Relaxed structures from a DFT study of CH2CNC adsorbed on Co(0001)

They can include metastable forms and reference structures, such as a clean host or a free molecule. Learned potentials proposed many of the starting structures, and made any amorphous part.

A slab (C3Co64H2N, net moment 102.1 μB), relaxed in rev-vdW-DF2 with the first 32 atoms held:
70
Lattice="9.913 0 0 -4.9565 8.5849 0 0 0 22.5" pbc="T T F"
Co 0 1.431 6
Co 2.478 1.431 6
Co 4.957 1.431 6
Co 7.435 1.431 6
Co -1.239 3.577 6
Co 1.239 3.577 6
Co 3.717 3.577 6
Co 6.196 3.577 6
Co -2.478 5.723 6
Co 0 5.723 6
Co 2.478 5.723 6
Co 4.957 5.723 6
Co -3.717 7.87 6
Co -1.239 7.87 6
Co 1.239 7.87 6
Co 3.717 7.87 6
Co 1.239 0.715 8.001
Co 3.717 0.715 8.001
Co 6.196 0.715 8.001
Co 8.674 0.715 8.001
Co 0 2.862 8.001
Co 2.478 2.862 8.001
Co 4.957 2.862 8.001
Co 7.435 2.862 8.001
Co -1.239 5.008 8.001
Co 1.239 5.008 8.001
Co 3.717 5.008 8.001
Co 6.196 5.008 8.001
Co -2.478 7.154 8.001
Co 0 7.154 8.001
Co 2.478 7.154 8.001
Co 4.957 7.154 8.001
Co 0.017 1.424 10.05
Co 2.474 1.421 10.04
Co 4.967 1.43 10.028
Co 7.442 1.426 10.04
Co -1.236 3.578 10.042
Co 1.246 3.575 10.037
Co 3.724 3.574 10.036
Co 6.213 3.562 10.021
Co -2.471 5.715 10.036
Co 2.482 5.72 10.036
Co 4.966 5.724 10.042
Co -1.221 7.871 10.013
Co 1.248 7.862 10.038
Co 3.728 7.864 10.032
Co -0.006 5.713 10.05
Co -3.726 7.882 10.052
Co 3.746 0.745 11.95
Co -2.436 7.228 11.942
Co 6.199 0.71 11.976
Co 8.665 0.716 11.959
Co 7.435 2.839 11.983
Co -0.004 2.873 11.97
Co 2.473 2.859 11.977
Co 4.956 2.862 11.969
Co 1.229 5.006 11.977
Co 3.711 5.003 11.975
Co 6.158 4.958 12.001
Co 2.493 7.143 11.981
Co 4.922 7.124 12.046
Co 0.033 7.157 11.971
Co 1.228 0.744 12.087
Co -1.233 4.996 12.092
C -2.523 5.746 13.209
C -3.887 7.628 13.547
N -2.834 6.786 13.957
C 0.95 0.357 14.101
H -0.049 0.718 14.361
H 1.744 0.702 14.776

A slab (C3Co64H2N, net moment 101.9 μB), relaxed in rev-vdW-DF2 with the first 32 atoms held:
70
Lattice="9.913 0 0 -4.9565 8.5849 0 0 0 22.5" pbc="T T F"
Co 0 1.431 6
Co 2.478 1.431 6
Co 4.957 1.431 6
Co 7.435 1.431 6
Co -1.239 3.577 6
Co 1.239 3.577 6
Co 3.717 3.577 6
Co 6.196 3.577 6
Co -2.478 5.723 6
Co 0 5.723 6
Co 2.478 5.723 6
Co 4.957 5.723 6
Co -3.717 7.87 6
Co -1.239 7.87 6
Co 1.239 7.87 6
Co 3.717 7.87 6
Co 1.239 0.715 8.001
Co 3.717 0.715 8.001
Co 6.196 0.715 8.001
Co 8.674 0.715 8.001
Co 0 2.862 8.001
Co 2.478 2.862 8.001
Co 4.957 2.862 8.001
Co 7.435 2.862 8.001
Co -1.239 5.008 8.001
Co 1.239 5.008 8.001
Co 3.717 5.008 8.001
Co 6.196 5.008 8.001
Co -2.478 7.154 8.001
Co 0 7.154 8.001
Co 2.478 7.154 8.001
Co 4.957 7.154 8.001
Co 0.003 1.429 10.031
Co 2.489 1.431 10.034
Co 4.966 1.426 10.013
Co 7.429 1.42 10.012
Co -1.23 3.585 10.042
Co 1.246 3.58 10.028
Co 6.2 3.561 10.043
Co -2.462 5.723 10.042
Co -0.004 5.719 10.047
Co 4.938 5.718 10.02
Co -3.714 7.867 10.025
Co -1.232 7.87 10.037
Co 1.238 7.861 10.043
Co 3.714 7.869 10.032
Co 3.735 3.588 10.057
Co 2.488 5.715 10.053
Co 6.159 5.086 11.937
Co 1.248 0.716 11.969
Co 3.735 0.729 11.972
Co 6.199 0.733 11.966
Co 8.677 0.717 11.97
Co 4.944 2.842 12.035
Co 7.5 2.828 12.009
Co 0.024 2.851 11.97
Co 2.473 2.85 11.96
Co 1.225 5.008 11.977
Co -0.01 7.147 11.985
Co -2.465 7.186 11.972
Co 2.468 7.161 11.98
Co 4.945 7.196 11.953
Co -1.24 4.982 12.117
Co 3.688 5.027 12.087
C 7.365 4.247 13.254
C 5.04 4.019 13.555
N 6.296 4.528 13.954
C 3.85 4.573 14.116
H 3.02 3.898 14.344
H 3.948 5.422 14.805

A slab (C3Co64H2N, net moment 101.5 μB), relaxed in rev-vdW-DF2 with the first 32 atoms held:
70
Lattice="9.913 0 0 -4.9565 8.5849 0 0 0 22.5" pbc="T T F"
Co 0 1.431 6
Co 2.478 1.431 6
Co 4.957 1.431 6
Co 7.435 1.431 6
Co -1.239 3.577 6
Co 1.239 3.577 6
Co 3.717 3.577 6
Co 6.196 3.577 6
Co -2.478 5.723 6
Co 0 5.723 6
Co 2.478 5.723 6
Co 4.957 5.723 6
Co -3.717 7.87 6
Co -1.239 7.87 6
Co 1.239 7.87 6
Co 3.717 7.87 6
Co 1.239 0.715 8.001
Co 3.717 0.715 8.001
Co 6.196 0.715 8.001
Co 8.674 0.715 8.001
Co 0 2.862 8.001
Co 2.478 2.862 8.001
Co 4.957 2.862 8.001
Co 7.435 2.862 8.001
Co -1.239 5.008 8.001
Co 1.239 5.008 8.001
Co 3.717 5.008 8.001
Co 6.196 5.008 8.001
Co -2.478 7.154 8.001
Co 0 7.154 8.001
Co 2.478 7.154 8.001
Co 4.957 7.154 8.001
Co 0.003 1.429 10.035
Co 2.488 1.442 10.025
Co 4.963 1.43 10.03
Co 7.443 1.425 10.038
Co -1.226 3.571 10.037
Co 1.246 3.567 10.026
Co 3.726 3.583 10.05
Co 6.206 3.573 10.034
Co -2.473 5.721 10.026
Co 0.005 5.721 10.026
Co 2.487 5.72 10.043
Co 4.959 5.711 10.02
Co -3.726 7.863 10.046
Co -1.237 7.87 10.029
Co 1.246 7.866 10.034
Co 3.72 7.86 10.062
Co 1.319 0.715 11.995
Co 3.732 0.712 11.97
Co 6.177 0.718 11.959
Co 8.628 0.718 12.032
Co 2.508 2.875 11.98
Co 4.966 2.862 11.973
Co 7.426 2.879 11.968
Co -1.234 5.005 11.966
Co 1.218 4.984 11.95
Co 3.734 5.015 12.011
Co 6.218 5.007 11.963
Co -0.01 7.148 11.963
Co 2.428 7.105 12.021
Co -2.471 7.151 11.967
Co 0.011 2.914 12.056
Co 4.996 7.128 12.057
C 0.085 1.52 13.206
C 4.33 8.037 13.516
C 3.624 6.809 13.738
H 2.491 6.946 13.871
N 9.394 0.682 14.079
H 3.972 6.078 14.478

A slab (C3Co64H2N, net moment 102.4 μB), relaxed in rev-vdW-DF2 with the first 32 atoms held:
70
Lattice="9.913 0 0 -4.9565 8.5849 0 0 0 22.5" pbc="T T F"
Co 0 1.431 6
Co 2.478 1.431 6
Co 4.957 1.431 6
Co 7.435 1.431 6
Co -1.239 3.577 6
Co 1.239 3.577 6
Co 3.717 3.577 6
Co 6.196 3.577 6
Co -2.478 5.723 6
Co 0 5.723 6
Co 2.478 5.723 6
Co 4.957 5.723 6
Co -3.717 7.87 6
Co -1.239 7.87 6
Co 1.239 7.87 6
Co 3.717 7.87 6
Co 1.239 0.715 8.001
Co 3.717 0.715 8.001
Co 6.196 0.715 8.001
Co 8.674 0.715 8.001
Co 0 2.862 8.001
Co 2.478 2.862 8.001
Co 4.957 2.862 8.001
Co 7.435 2.862 8.001
Co -1.239 5.008 8.001
Co 1.239 5.008 8.001
Co 3.717 5.008 8.001
Co 6.196 5.008 8.001
Co -2.478 7.154 8.001
Co 0 7.154 8.001
Co 2.478 7.154 8.001
Co 4.957 7.154 8.001
Co 2.488 1.428 10.037
Co 4.965 1.437 10.049
Co 7.44 1.404 9.997
Co -1.222 3.576 10.026
Co 1.243 3.571 10.044
Co 6.177 3.583 10.033
Co -2.476 5.713 10.045
Co 0.015 5.712 10.022
Co 2.485 5.714 10.04
Co 4.967 5.718 10.034
Co -3.71 7.873 10.037
Co -1.233 7.864 10.036
Co 1.243 7.858 10.032
Co 3.729 7.864 10.036
Co 0.006 1.445 10.053
Co 3.734 3.569 10.059
Co 7.388 2.795 11.887
Co 1.242 0.736 11.978
Co 3.722 0.723 11.979
Co 6.185 0.669 11.963
Co 8.683 0.691 11.964
Co 2.483 2.861 11.979
Co -1.221 5.046 12.021
Co 1.255 5.011 11.982
Co 3.707 5.023 11.969
Co 6.171 5.071 12.034
Co -0.003 7.147 11.971
Co -2.471 7.165 11.973
Co 2.478 7.153 11.973
Co 4.967 7.174 11.974
Co 4.969 2.837 12.114
Co -0.001 2.864 12.11
C -1.356 3.573 13.235
C 6.181 3.659 13.509
N 7.479 3.201 13.887
C 5.649 4.835 14.084
H 4.565 4.942 14.217
H 6.25 5.391 14.814
